Relaxed structures: amorphous SiO2/HfO2 with an oxide layer of 50% Ac and 50% Be

Each slab has the added oxide between SiO2 below and HfO2 above. Learned potentials melted, quenched and relaxed it. DFT then relaxed only its middle, for up to 12 steps.

A slab (Ac4Be4Hf24O106Si24), relaxed in r2SCAN:
162
Lattice="10.5 0 0 0 10.5 0 0 0 29" pbc="T T F"
O 8.869 8.301 5.435
O 10.175 5.834 5.556
O 0.759 0.532 5.692
O 0.396 3.266 5.738
O 6.502 7.397 5.682
O 6.655 10.052 5.685
O 6.299 2.237 5.821
O 8.28 4 5.836
O 0.887 8.255 5.997
Si 10.03 7.358 6.123
Si 7.415 8.677 6.079
Si 9.808 4.388 6.231
O 5.803 4.938 6.234
Si 6.811 3.659 6.428
Si 0.844 1.93 6.543
Si 6.358 0.833 6.666
Si 0.954 9.727 6.678
Si 6.037 6.415 6.877
O 2.39 1.992 7.106
O 2.43 9.941 7.346
O 4.859 0.7 7.382
O 4.779 7.23 7.519
O 7.738 0.859 7.565
O 10.222 1.77 7.743
O 9.678 7.114 7.686
O 7.6 8.695 7.722
O 10.159 9.803 7.7
Si 3.263 0.778 7.816
O 9.866 4.404 7.845
O 6.827 3.411 8.024
O 7.197 6.24 8.036
Si 9.21 0.554 8.212
Si 8.287 7.394 8.454
O 2.878 5.903 8.586
O 4.265 3.652 8.843
Si 3.914 7.117 8.862
O 1.665 3.739 9.05
Si 0.131 4.206 9.242
Si 5.817 3.394 9.32
O 3.078 0.976 9.368
Si 3.005 4.513 9.431
O 3.559 8.601 9.42
O 8.923 0.653 9.821
O 0.135 5.681 9.938
O 8.552 7.404 10.042
O 5.471 1.978 10.188
O 9.931 3.169 10.167
O 4.717 6.449 10.164
O 6.565 4.285 10.43
Be 9.093 2.047 10.515
Si 3.943 1.455 10.613
Si 9.583 6.409 10.9
O 3.252 4.546 11.046
Si 3.586 9.127 10.976
O 4.409 0.021 11.233
O 2.037 9.206 11.426
O 2.915 2.13 11.606
O 8.087 2.47 11.643
O 8.679 5.294 11.65
Si 7.588 4.067 11.691
Ac 6.925 0.161 11.793
Si 4.225 6.618 11.755
O 10.445 7.429 11.812
O 2.576 6.759 11.87
O 4.614 8.24 11.867
Si 1.452 7.87 12.216
Si 2.901 3.593 12.392
O 4.96 5.929 12.986
O 1.565 4.023 13.086
O 6.862 4.181 13.109
O 4.206 3.446 13.31
Be 5.345 4.446 13.377
O 6.381 1.072 13.619
O 1.405 8.276 13.744
Be 0.628 4.218 14.304
O 3.902 9 14.687
Ac 7.992 2.609 14.846
O 1.93 0.135 14.886
O 10.464 2.894 14.85
O 0.155 5.545 14.929
Si 2.309 9.051 14.851
Ac 4.498 1.234 15.398
O 9.308 0.528 15.511
O 5.78 3.445 15.576
O 9.35 8.342 15.569
O 6.98 9.498 15.568
Ac 5.601 7.503 15.681
Hf 0.827 1.467 15.931
Si 8.523 9.667 16.021
O 2.572 2.545 16.081
O 1.793 8.232 16.174
Hf 0.013 6.906 16.282
O 8.147 3.872 16.94
O 6.482 5.978 17.381
Hf 6.069 3.852 17.472
O 4.212 7.797 17.541
O 3.819 10.453 17.462
O 0.78 0.049 17.637
O 4.169 4.998 17.581
O 1.049 5.263 17.59
O 9.142 6.255 17.618
O 6.949 1.81 17.713
O 0.686 2.692 17.654
O 8.608 9.745 17.68
Hf 2.706 3.626 17.897
O 4.533 2.553 18.008
Hf 9.733 4.071 18.001
Hf 2.554 8.927 18.029
O 0.456 8.076 18.347
Be 10.113 9.469 18.325
Hf 7.864 0.746 19.044
Hf 7.581 6.273 19.096
Hf 4.507 6.426 19.056
Hf 4.232 0.924 19.171
O 9.346 2.282 19.192
Hf 0.69 1.28 19.292
Hf 1.044 6.341 19.334
O 2.506 2.203 19.366
O 2.72 7.459 19.452
O 6.18 7.508 19.51
O 6.234 4.784 19.586
O 6.057 0.041 19.661
O 2.556 4.923 19.673
O 9.672 5.096 19.73
O 2.576 10.178 19.692
O 9.768 10.204 19.712
O 0.861 0.886 21.328
O 4.364 0.881 21.327
O 7.869 0.885 21.331
O 0.865 6.137 21.34
O 4.367 6.132 21.336
O 7.872 6.134 21.335
O 0.868 3.609 21.535
O 4.364 3.605 21.525
O 7.869 3.608 21.53
O 0.868 8.856 21.527
O 4.37 8.854 21.521
O 7.873 8.857 21.525
Hf 2.617 4.723 21.823
Hf 6.117 4.723 21.816
Hf 9.619 4.726 21.824
Hf 2.619 9.972 21.807
Hf 6.12 9.972 21.81
Hf 9.62 9.976 21.813
Hf 0.866 2.134 22.918
Hf 4.365 2.134 22.913
Hf 7.867 2.136 22.917
Hf 0.869 7.39 22.922
Hf 4.37 7.388 22.917
Hf 7.871 7.388 22.918
O 2.615 0.841 23.278
O 6.116 0.841 23.283
O 9.617 0.843 23.288
O 6.113 3.283 23.34
O 9.616 3.285 23.35
O 2.619 6.095 23.294
O 6.122 6.092 23.288
O 9.618 6.096 23.297
O 2.622 8.537 23.341
O 6.12 8.535 23.339
O 9.62 8.539 23.345
O 2.618 3.283 23.35

A slab (Ac4Be4Hf24O106Si24), relaxed in r2SCAN:
162
Lattice="10.5 0 0 0 10.5 0 0 0 29" pbc="T T F"
O 4.819 0.511 5.429
O 2.461 5.691 5.593
O 5.513 8.206 5.581
O 7.657 6.452 5.734
O 1.726 8.403 5.696
O 7.354 10.024 5.697
O 10.147 10.12 5.669
O 2.208 0.648 5.757
O 3.628 3.132 5.783
O 5.112 5.533 5.77
O 10.402 6.494 5.963
Si 5.764 9.775 6.025
Si 3.611 1.467 6.106
Si 3.704 4.766 6.196
Si 6.106 6.777 6.173
Si 1.471 6.856 6.231
Si 1.202 9.896 6.176
Si 8.765 9.824 6.514
Si 8.962 6.721 6.705
O 8.879 8.307 7.11
O 5.441 9.821 7.632
O 8.666 0.412 7.704
O 3.866 1.414 7.706
O 3.632 4.993 7.816
O 1.766 6.825 7.84
O 6.324 6.992 7.779
O 1.096 9.805 7.78
O 8.414 3.063 7.851
O 8.94 5.704 7.985
Si 5.03 0.634 8.523
Si 7.987 1.631 8.5
O 6.371 1.542 8.573
Si 3.048 6.274 8.661
Si 8.961 4.293 8.781
O 4.09 7.516 8.859
O 0.873 1.427 9.029
O 0.04 3.918 9.142
Si 5.651 7.264 9.188
Si 0.997 10.315 9.325
O 8.843 1.788 9.928
Si 10.471 2.416 9.885
O 6.252 8.575 9.899
O 2.501 10.008 9.923
O 4.928 0.365 10.1
O 2.608 5.691 10.095
O 8.252 4.532 10.214
O 5.749 6.038 10.255
O 0.01 9.811 10.463
Si 5.527 9.621 10.903
O 0.36 2.341 11.441
O 1.911 7.857 11.386
Si 2.652 9.323 11.366
Si 2.552 6.374 11.55
O 4.249 8.997 11.656
Si 5.511 6.06 11.864
O 6.675 9.849 12.019
Ac 7.64 2.979 12.115
O 4.013 6.507 12.199
Ac 9.557 6.511 12.204
O 3.137 3.595 12.284
O 6.653 7.12 12.423
O 1.427 5.664 12.452
O 5.654 4.615 12.555
O 2.221 10.101 12.686
O 9.687 4.357 12.836
O 5.45 2.14 12.85
Hf 1.157 3.562 12.874
Si 4.508 3.386 13.125
Si 6.924 8.625 13.084
Ac 10.398 0.118 13.155
O 8.48 8.643 13.525
O 8.883 1.913 13.839
O 1.482 2.115 14.15
Be 1.407 5.992 14.24
O 10.467 6.513 14.446
O 6.074 8.842 14.421
O 2.687 6.856 14.495
O 4.079 3.591 14.72
Ac 3.362 9.076 14.717
O 1.804 4.512 14.793
Be 2.498 3.015 15.048
O 7.377 4.011 14.999
O 0.858 9.644 15.182
O 5.515 5.954 15.303
Be 9.574 5.813 15.439
O 8.113 6.553 15.534
O 8.802 0.076 15.656
Hf 8.729 2.598 15.657
Si 6.949 5.407 15.755
Hf 3.544 5.578 15.782
Hf 7.769 8.898 15.757
O 9.817 4.376 16.19
O 2.545 2.5 16.63
Hf 0.01 10.183 16.84
O 2.891 10.274 16.768
O 3.486 7.488 16.883
O 10.286 1.823 16.965
O 6.449 9.684 16.984
O 9.116 8.56 17.21
O 7.49 2.222 17.265
O 2.014 5.141 17.323
Si 3.194 1.211 17.404
O 7.125 5.02 17.375
O 4.897 1.358 17.541
Hf 0.724 3.608 17.531
O 4.577 4.927 17.53
Hf 5.804 3.38 18.013
Si 5.75 10.459 18.206
O 0.91 9.028 18.326
Hf 2.904 8.591 18.364
O 4.6 9.57 18.845
O 9.485 0.076 18.932
O 2.542 1.159 18.859
O 9.676 3.595 18.882
O 10.025 6.526 18.928
Hf 8.582 1.805 18.96
Hf 3.17 5.147 18.975
Hf 8.424 5.4 19.019
Hf 9.413 8.407 19.171
O 6.815 0.517 19.32
O 4.347 3.318 19.37
O 1.869 3.604 19.446
O 7.129 3.592 19.515
O 2.45 6.99 19.479
O 7.58 7.182 19.464
Be 3.104 2.38 19.639
O 3.132 1.861 21.116
O 8.385 1.861 21.134
O 3.128 5.36 21.115
O 8.38 5.365 21.133
O 3.134 8.874 21.117
O 8.389 8.871 21.134
O 0.603 1.861 21.32
O 5.859 1.863 21.326
O 0.6 5.36 21.317
O 5.855 5.365 21.32
O 0.606 8.863 21.322
O 5.86 8.866 21.325
Hf 1.72 0.113 21.602
Hf 6.974 0.114 21.619
Hf 1.716 3.611 21.599
Hf 6.97 3.614 21.616
Hf 1.715 7.112 21.598
Hf 6.97 7.114 21.617
Hf 4.38 1.863 22.707
Hf 9.637 1.859 22.716
Hf 4.378 5.363 22.704
Hf 9.634 5.359 22.716
Hf 4.382 8.866 22.705
Hf 9.639 8.861 22.717
O 0.286 0.11 23.137
O 3.089 0.118 23.077
O 5.529 0.113 23.139
O 8.343 0.113 23.095
O 0.282 3.61 23.134
O 3.085 3.614 23.073
O 5.525 3.616 23.134
O 8.339 3.612 23.09
O 0.282 7.107 23.132
O 3.086 7.115 23.067
O 5.525 7.114 23.135
O 8.34 7.114 23.09

A slab (Ac4Be4Hf24O106Si24), relaxed in r2SCAN:
162
Lattice="10.5 0 0 0 10.5 0 0 0 29" pbc="T T F"
O 3.032 5.545 5.33
O 3.666 2.724 5.407
O 1.016 7.548 5.364
O 8.821 7.913 5.631
O 10.329 9.98 5.555
O 4.324 0.111 5.791
O 6.169 8.656 5.755
O 1.853 0.997 5.938
O 6.963 6.157 5.995
Si 2.386 6.914 6.012
O 3.54 8.05 5.992
Si 10.304 8.427 6.033
O 9.912 2.078 6.051
Si 3.625 4.202 6.096
Si 3.38 1.358 6.258
Si 7.364 7.682 6.298
Si 4.714 9.126 6.336
Si 0.332 0.782 6.373
O 7.902 3.769 6.483
O 5.187 4.408 6.463
O 10.488 4.592 6.775
Si 6.7 4.818 6.841
Si 9.413 3.357 6.918
O 2.556 3.998 7.32
O 1.871 6.428 7.495
Si 1.29 4.928 7.731
O 10.494 8.426 7.663
O 3.558 1.579 7.865
O 7.48 7.823 7.898
O 4.841 9.188 7.937
O 0.295 0.471 7.977
O 9.469 2.91 8.479
O 6.757 5.049 8.452
Si 10.331 9.633 8.752
O 4.723 3.605 9.079
Si 4.105 2.133 9.239
O 0.965 4.485 9.232
O 8.765 9.7 9.208
Si 7.734 8.447 9.358
Si 5.082 9.806 9.388
O 5.358 0.969 9.523
Si 6.101 4.252 9.73
Si 10.149 3.657 9.774
O 6.374 9.061 9.976
O 0.668 9.368 10.106
O 6.905 2.989 10.307
O 9.273 4.955 10.293
O 3.776 9.524 10.265
O 3.055 1.957 10.41
O 8.277 7.36 10.403
Be 6.468 1.581 10.613
O 10.329 2.541 10.86
O 5.772 5.315 10.917
Si 9.277 6.318 11.122
O 0.177 7.11 11.375
O 4.173 7.301 11.554
Si 0.61 8.68 11.592
Si 3.673 8.805 11.705
O 6.813 0.73 11.801
Si 2.884 2.328 12.001
Si 5.251 6.245 12.147
O 2.153 3.717 12.153
O 2.133 8.77 12.214
Ac 9.249 1.308 12.495
O 4.428 2.294 12.608
O 8.735 5.865 12.613
O 10.138 9.466 12.591
Be 5.816 0.195 12.842
O 2.043 1.146 12.758
O 6.412 7.126 12.821
O 4.454 9.771 12.798
O 7.642 3.435 13.249
Be 1.299 4.092 13.311
O 4.495 5.309 13.252
O 10.259 3.781 13.532
Si 8.828 4.504 13.563
Hf 5.84 2.757 13.982
Hf 2.93 0.023 14.177
O 6.11 0.786 14.263
Be 9.947 9.407 14.327
Hf 7.641 7.114 14.4
O 2.028 4.779 14.481
O 8.912 0.16 14.657
Si 3.628 5.052 14.65
O 9.297 8.035 14.74
O 1.067 9.784 14.864
O 8.568 5.237 14.98
O 4.452 3.744 15.196
O 3.489 1.316 15.448
O 6.299 6.101 15.512
O 6.546 8.617 15.517
O 3.319 8.957 15.551
O 3.669 6.249 15.714
O 6.612 2.786 15.903
Hf 7.374 10.401 15.926
Si 1.768 9.054 16.181
Ac 0.297 5.418 16.348
Hf 4.974 7.532 16.488
O 1.234 7.614 16.604
Hf 6.701 4.659 16.835
Hf 4.679 2.072 16.901
O 5.907 0.545 17.298
O 1.657 10 17.496
O 8.461 9.96 17.507
O 8.483 4.74 17.638
O 1.423 3.593 17.859
O 5.714 6.222 17.921
O 5.218 3.734 17.953
O 4.51 8.658 18.048
O 3.821 1.363 18.539
O 0.283 6.084 18.705
O 3.125 6.103 19.052
O 8.435 7.327 19.122
Ac 1.746 8.037 19.12
Hf 4.929 10.212 19.145
Ac 1.544 1.187 19.281
Hf 8.517 9.225 19.308
Hf 1.595 4.689 19.438
Hf 4.889 5.102 19.46
Hf 8.738 5.418 19.522
O 6.866 4.646 20
O 6.693 9.646 19.988
O 10.368 9.591 19.981
O 3.354 3.859 20.103
O 10.227 4.075 20.113
O 3.206 9.762 20.078
O 1.54 0.36 21.688
O 5.047 0.361 21.683
O 8.55 0.356 21.692
O 1.536 5.607 21.688
O 5.045 5.606 21.684
O 8.541 5.606 21.688
O 1.54 3.082 21.877
O 5.043 3.085 21.877
O 8.541 3.078 21.877
O 1.544 8.335 21.88
O 5.048 8.337 21.868
O 8.55 8.332 21.88
Hf 3.291 4.203 22.17
Hf 6.794 4.203 22.171
Hf 10.289 4.201 22.17
Hf 3.297 9.454 22.166
Hf 6.801 9.454 22.166
Hf 10.297 9.455 22.177
Hf 1.542 1.618 23.269
Hf 5.044 1.619 23.267
Hf 8.543 1.618 23.273
Hf 1.541 6.869 23.269
Hf 5.044 6.871 23.261
Hf 8.543 6.867 23.27
O 3.299 0.33 23.634
O 6.795 0.331 23.636
O 10.297 0.329 23.649
O 3.292 5.582 23.634
O 6.794 5.581 23.64
O 10.291 5.577 23.64
O 3.292 2.771 23.697
O 6.792 2.772 23.701
O 10.291 2.77 23.697
O 3.297 8.021 23.691
O 6.792 8.022 23.692
O 10.294 8.019 23.705

A slab (Ac4Be4Hf24O106Si24), relaxed in r2SCAN:
162
Lattice="10.5 0 0 0 10.5 0 0 0 29" pbc="T T F"
O 9.397 2.346 5.328
O 8.346 4.826 5.335
O 0.727 4.237 5.361
Si 9.644 3.925 5.73
O 1.41 1.772 5.798
O 10.32 10.194 5.819
O 6.551 6.678 5.941
O 3.377 3.662 6.005
Si 10.37 1.303 6.114
Si 1.814 3.294 6.208
O 2.364 9.515 6.323
Si 7.235 5.285 6.451
O 4.699 8.564 6.547
O 6.019 4.172 6.596
Si 0.819 9.331 6.774
O 4.219 6.012 6.866
Si 5.361 7.169 6.933
Si 4.443 4.417 6.989
O 0.429 7.787 7.102
O 9.6 4.135 7.317
Si 3.451 9.07 7.451
O 9.992 1.498 7.695
O 1.483 3.366 7.806
O 7.773 5.666 7.961
O 2.749 7.837 8.289
O 0.869 9.965 8.274
Si 0.24 4.218 8.435
O 4.112 3.984 8.514
O 0.948 5.666 8.547
Si 1.226 7.245 8.45
O 5.928 7.349 8.461
O 4.053 10.207 8.454
Si 10.428 0.563 8.949
O 8.526 7.949 8.861
Si 7.352 6.859 8.983
O 0.49 7.888 9.785
O 9.362 10.169 9.783
O 10.401 3.746 9.919
O 0.795 1.362 10.011
Si 9.523 8.564 9.967
Si 4.232 9.825 9.999
Si 3.89 4.095 10.192
O 4.501 8.254 10.329
O 2.508 3.322 10.454
O 3.699 5.699 10.531
O 5.529 0.083 10.578
O 7.09 6.684 10.58
Si 1.006 2.795 10.693
O 2.898 10.269 10.81
O 4.98 3.423 11.293
Si 3.92 7.102 11.314
O 9.025 8.141 11.471
Si 7.499 7.586 11.885
O 2.641 7.929 11.978
O 0.641 2.692 12.232
Si 5.779 10.319 12.161
O 6.78 9.016 12.303
Si 2.817 9.578 12.279
O 4.994 6.864 12.506
O 6.226 1.297 12.686
Si 5.73 2.9 12.708
O 4.345 9.891 12.899
O 7.034 3.852 12.959
O 9.598 4.64 13.048
O 7.76 6.517 13.064
O 1.721 4.947 13.166
O 1.626 9.997 13.221
Si 0.547 3.869 13.376
Si 8.096 4.944 13.582
Ac 0.201 7.76 13.652
O 4.754 2.87 14.056
Si 4.777 6.792 14.141
O 9.319 0.243 14.272
O 3.207 6.921 14.48
Be 2.231 5.546 14.593
O 5.385 5.391 14.666
O 0.527 3.015 14.751
Be 4.382 4.223 14.861
O 5.641 7.926 14.943
Hf 0.561 0.615 14.951
Be 4.159 1.576 15.026
O 2.641 1.4 15.188
O 8.189 5.125 15.178
O 0.858 6.095 15.171
O 2.995 4.401 15.48
O 9.087 7.727 15.514
O 0.915 9.16 15.568
O 5.019 0.672 15.932
Ac 7.517 10.306 15.88
Ac 3.386 9.095 16.03
Hf 6.949 6.696 16.205
Hf 1.899 2.921 16.521
Be 10.11 8.603 16.501
Hf 10.021 5.773 16.556
O 0.538 1.398 16.838
O 9.498 9.944 17.079
O 0.493 4.214 17.436
O 5.815 5.835 17.451
O 8.314 5.999 17.532
O 6.962 8.382 17.48
O 3.591 2.8 17.639
O 0.125 7.401 17.579
O 6.852 1.467 17.79
O 3.514 7.732 17.978
O 3.272 10.421 18.041
Hf 4.762 1.214 18.117
Hf 10.29 0.478 18.69
Ac 3.718 5.301 18.933
Hf 7.202 5.655 19.148
O 1.159 9.63 19.247
O 1.124 1.91 19.378
O 5.944 4.157 19.357
O 8.605 4.153 19.393
O 5.266 9.683 19.446
Hf 7.192 2.581 19.462
Hf 10.483 7.982 19.515
Hf 6.981 8.751 19.498
Hf 3.235 8.927 19.462
O 8.969 9.48 19.532
Hf 0.174 3.613 19.564
O 8.993 1.653 19.883
O 1.661 4.689 19.889
O 5.759 6.986 19.926
O 5.388 1.72 19.965
O 8.69 6.968 19.983
O 1.894 7.312 20.022
O 0.099 3.036 21.597
O 3.605 3.032 21.595
O 7.106 3.034 21.596
O 0.098 8.288 21.609
O 3.605 8.284 21.607
O 7.106 8.286 21.608
O 0.106 0.508 21.795
O 3.607 0.506 21.792
O 7.108 0.506 21.795
O 0.108 5.761 21.803
O 3.607 5.759 21.799
O 7.109 5.759 21.8
Hf 1.857 1.622 22.078
Hf 5.358 1.621 22.078
Hf 8.856 1.624 22.081
Hf 1.857 6.874 22.092
Hf 5.359 6.873 22.092
Hf 8.857 6.877 22.095
Hf 0.107 4.285 23.184
Hf 3.607 4.284 23.181
Hf 7.108 4.283 23.183
Hf 0.106 9.541 23.191
Hf 3.607 9.539 23.187
Hf 7.107 9.539 23.19
O 1.856 2.991 23.549
O 1.858 0.186 23.609
O 5.356 0.186 23.61
O 8.857 0.188 23.612
O 5.357 2.99 23.55
O 8.855 2.991 23.555
O 1.861 5.431 23.615
O 5.357 5.43 23.614
O 8.859 5.432 23.616
O 1.854 8.245 23.562
O 5.356 8.244 23.564
O 8.854 8.245 23.57

A slab (Ac4Be4Hf24O106Si24), relaxed in r2SCAN:
162
Lattice="10.5 0 0 0 10.5 0 0 0 29" pbc="T T F"
O 9.19 0.723 5.293
O 6.332 1.3 5.273
O 3.861 0.31 5.436
O 1.359 10.039 5.519
O 3.289 8.157 5.699
O 3.444 5.372 5.852
Si 7.74 1.018 6.047
Si 4.929 1.329 6.126
Si 2.856 9.693 6.082
Si 10.483 0.13 6.164
O 4.402 2.863 6.206
Si 3.821 6.833 6.479
O 5.456 6.79 6.496
Si 3.469 4.04 6.802
O 7.414 4.981 6.766
O 7.447 10.14 6.829
O 1.947 3.514 6.851
O 8.003 7.577 6.862
O 0.426 1.409 7.035
O 7.867 2.301 7.034
O 9.841 3.925 7
O 9.927 9.384 7.038
Si 6.879 6.454 7.19
Si 0.567 2.962 7.426
Si 8.284 3.799 7.461
Si 8.409 9.022 7.467
O 5.157 0.792 7.66
O 3.045 9.826 7.712
O 3.082 6.84 7.957
O 3.98 4.497 8.307
O 5.314 8.679 8.48
Si 4.472 10.071 8.486
O 6.716 6.516 8.81
O 0.556 2.949 9.044
O 8.104 3.951 9.053
O 8.279 9.181 9.059
Si 3.462 5.846 9.15
Si 5.766 7.577 9.57
O 0.44 0.289 9.965
O 2.157 5.875 10.132
O 4.577 6.597 10.104
O 4.291 10.372 10.054
Si 0.2 1.892 10.204
O 9.105 2.001 10.527
Si 8.238 3.364 10.539
Si 8.25 8.438 10.498
O 8.874 6.932 10.63
O 6.633 8.252 10.807
O 1.198 8.403 10.892
O 6.806 3.167 11.231
Si 0.286 9.736 11.201
Si 1.781 6.941 11.316
O 1.126 2.354 11.438
O 9.14 4.435 11.36
O 9.219 9.313 11.441
Si 9.392 5.934 11.778
O 0.522 6.214 12.11
O 2.949 7.055 12.391
O 0.722 0.006 12.549
Ac 4.597 10.311 12.513
Si 6.292 3.216 12.792
Si 1.214 1.567 12.852
O 5.608 4.721 13.005
O 5.417 1.949 13.194
O 9.052 6.198 13.336
O 2.725 1.412 13.358
Hf 4.411 6.245 13.487
Be 0.061 6.418 13.716
O 7.558 3.162 13.806
O 5.458 7.856 13.797
O 0.307 2.335 13.928
O 6.86 9.994 13.965
Be 2.757 0.664 14.734
O 3.399 9.813 14.712
Si 6.468 8.687 14.826
O 0.913 6.458 14.906
Ac 7.625 5.111 15.214
O 3.966 5.775 15.237
O 7.514 7.566 15.326
Ac 7.128 1.411 15.546
Hf 0.364 2.292 15.908
O 9.499 0.737 16.043
O 1.963 1.11 15.964
O 9.055 3.311 16.25
O 5.827 9.379 16.184
O 5.722 4.101 16.448
Be 4.431 4.991 16.44
Si 0.573 5.922 16.4
O 9.601 8.619 16.42
O 1.172 4.357 16.556
O 9.444 6.035 16.595
Be 8.579 7.507 16.599
Ac 2.323 9.152 16.874
Si 9.424 10.009 17.145
O 1.258 6.854 17.571
O 7.935 10.238 17.847
O 3.855 5.122 17.883
O 7.476 7.52 17.892
O 4.247 7.997 18.022
O 0.271 10.132 18.033
O 0.509 2.348 18.084
O 7.331 2.356 18.054
Hf 6.043 8.925 18.126
O 3.956 2.625 18.218
Hf 9.191 3.606 18.282
Hf 5.758 3.796 18.505
Hf 2.164 3.885 18.518
O 7.683 4.873 18.523
O 0.131 4.799 19.007
O 2.502 0.081 19.166
O 5.68 0.094 19.222
Hf 3.973 6.6 19.514
Hf 0.604 0.923 19.597
Hf 7.641 1.053 19.638
Hf 7.455 6.524 19.643
Hf 0.688 6.625 19.63
Hf 4.003 1.248 19.663
O 5.622 5.371 19.771
O 2.386 5.303 19.883
O 9.116 2.61 20.035
O 9.317 7.344 20.035
O 5.901 7.874 20.034
O 9.316 0.112 20.058
O 2.209 2.511 20.104
O 5.796 2.519 20.138
O 2.292 7.811 20.082
O 0.54 1.363 21.74
O 4.036 1.363 21.742
O 7.538 1.363 21.741
O 0.54 6.613 21.745
O 4.037 6.612 21.746
O 7.535 6.614 21.745
O 0.537 3.884 21.933
O 4.038 3.885 21.938
O 7.538 3.885 21.936
O 0.537 9.134 21.936
O 4.04 9.137 21.935
O 7.536 9.134 21.939
Hf 2.287 2.767 22.226
Hf 5.787 2.768 22.226
Hf 9.287 2.767 22.226
Hf 2.288 8.017 22.229
Hf 5.786 8.016 22.232
Hf 9.287 8.017 22.23
Hf 0.538 0.102 23.322
Hf 4.039 0.102 23.323
Hf 7.538 0.1 23.324
Hf 0.538 5.35 23.324
Hf 4.037 5.351 23.327
Hf 7.538 5.351 23.325
O 2.286 1.391 23.698
O 5.788 1.385 23.693
O 9.287 1.387 23.695
O 2.287 6.641 23.701
O 5.784 6.636 23.701
O 9.288 6.638 23.699
O 2.285 4.199 23.753
O 5.788 4.196 23.755
O 9.288 4.197 23.753
O 5.787 9.445 23.76
O 9.288 9.447 23.756
O 2.289 9.451 23.752

A slab (Ac4Be4Hf24O106Si24), relaxed in r2SCAN:
162
Lattice="10.5 0 0 0 10.5 0 0 0 29" pbc="T T F"
O 3.067 4.83 5.35
O 4.667 7.1 5.418
O 5.625 4.54 5.47
O 2.52 8.545 5.545
O 5.421 1.825 5.731
O 1.335 2.779 5.76
O 0.708 10.421 5.803
Si 4.436 5.567 5.864
O 0.04 7.7 5.88
O 4.965 9.688 5.863
O 9.241 5.176 5.991
O 7.597 3.036 6.229
Si 4.02 8.399 6.155
O 3.071 0.876 6.252
Si 5.995 3.208 6.335
Si 1.106 8.886 6.263
Si 1.522 1.25 6.366
Si 2.011 4.146 6.392
Si 4.64 0.647 6.497
Si 10.241 6.297 6.658
O 1.077 5.396 6.846
Si 8.636 4.002 6.96
O 4.352 5.691 7.485
O 9.753 3.099 7.701
O 2.792 3.655 7.745
O 3.855 8.33 7.784
O 1.115 1.322 7.911
O 5.402 3.393 7.859
O 1.316 8.785 7.89
O 5.012 0.699 8.081
O 7.817 4.798 8.116
O 9.558 6.74 8.078
Si 4.153 4.334 8.344
Si 10.461 2.067 8.719
Si 2.661 8.774 8.807
Si 8.626 5.834 9.046
O 9.542 0.803 9.326
O 2.861 10.308 9.284
Si 4.324 0.443 9.508
O 7.358 6.645 9.75
O 4.265 4.441 9.932
O 2.602 7.754 10.051
O 0.52 2.399 10.229
O 9.547 5.389 10.322
O 4.345 1.809 10.369
O 5.038 9.789 10.36
Si 10.37 0.927 10.743
Si 4.261 3.267 11.045
Si 7.326 7.001 11.341
O 7.017 0.416 11.414
O 0.855 10.337 11.355
Si 2.315 7.379 11.584
O 2.781 3.282 11.742
O 8.849 7.421 11.69
Si 5.897 9.767 11.713
Si 9.983 6.165 11.763
O 6.417 8.252 11.806
O 0.74 7.245 11.884
O 9.39 1.217 12.007
O 7.733 3.095 11.995
O 0.654 4.787 12.025
O 3.014 5.952 11.961
Si 7.799 1.516 12.254
O 5.218 3.438 12.323
O 6.895 5.73 12.297
Si 2.201 4.645 12.444
Be 6.655 4.097 12.624
O 2.93 8.457 12.639
Be 0.906 10.444 12.85
O 5.149 10.23 13.058
O 9.326 5.715 13.311
Ac 9.922 3.323 13.556
O 1.073 1.26 13.664
Be 7.671 5.731 13.736
O 7.706 1.305 13.86
Ac 3.677 1.923 14.019
O 2.31 4.251 14.007
O 0.93 9.344 14.071
Si 2.461 8.648 14.188
O 7.16 4.303 14.311
Be 5.037 9.786 14.539
O 7.534 6.921 14.854
O 3.361 9.805 14.888
O 2.142 7.279 14.961
Ac 9.973 7.318 15.184
O 5.519 8.524 15.406
Hf 0.559 0.49 15.505
O 5.714 0.421 15.557
O 10.499 4.603 15.716
O 9.292 9.895 15.662
Hf 7.786 0.803 15.757
O 9.723 1.947 15.794
O 4.439 3.325 15.807
Si 6.283 7.181 15.841
O 5.265 5.933 15.875
O 2.078 1.87 15.975
Hf 6.179 4.076 16.171
Ac 2.684 5.227 16.201
O 7.528 2.603 16.684
Hf 9.323 3.703 16.959
O 8.083 5.228 17.142
Hf 5.27 9.684 17.207
O 0.501 6.727 17.35
O 6.703 7.53 17.444
O 1.033 0.138 17.533
O 7.233 10.347 17.606
Hf 2.565 1.596 17.827
O 3.869 8.257 17.766
O 4.209 0.677 17.944
O 5.876 4.468 18.191
O 2.467 3.54 18.356
O 10.173 3.528 18.746
Hf 6.961 5.912 18.75
O 9.428 8.722 18.986
Hf 0.186 7.018 19.168
Hf 0.368 10.161 19.342
O 5.596 9.422 19.421
Hf 7.672 9.658 19.351
Hf 3.987 8.248 19.644
O 1.62 8.591 19.61
O 8.96 0.606 19.846
O 1.637 1.347 19.816
Hf 1.196 3.688 19.828
O 8.858 6.202 19.806
O 1.645 5.743 19.866
O 5.3 6.703 19.873
O 0.134 4.747 21.492
O 3.631 4.745 21.494
O 7.131 4.747 21.492
O 0.132 9.998 21.491
O 3.631 9.996 21.492
O 7.132 9.997 21.489
O 0.134 2.024 21.685
O 3.633 2.023 21.686
O 7.132 2.023 21.685
O 0.133 7.274 21.686
O 3.632 7.272 21.689
O 7.133 7.273 21.685
Hf 1.882 0.911 21.976
Hf 5.382 0.91 21.975
Hf 8.883 0.911 21.974
Hf 1.882 6.16 21.978
Hf 5.382 6.159 21.977
Hf 8.883 6.16 21.976
Hf 0.133 3.495 23.075
Hf 3.633 3.495 23.076
Hf 7.133 3.495 23.076
Hf 0.133 8.747 23.076
Hf 3.634 8.746 23.076
Hf 7.133 8.746 23.073
O 8.882 4.789 23.449
O 1.88 10.041 23.449
O 5.383 10.041 23.448
O 8.881 10.04 23.446
O 1.884 2.348 23.5
O 5.383 2.35 23.5
O 8.882 2.348 23.499
O 1.88 4.79 23.452
O 5.382 4.791 23.451
O 1.883 7.599 23.501
O 5.384 7.601 23.499
O 8.883 7.599 23.5
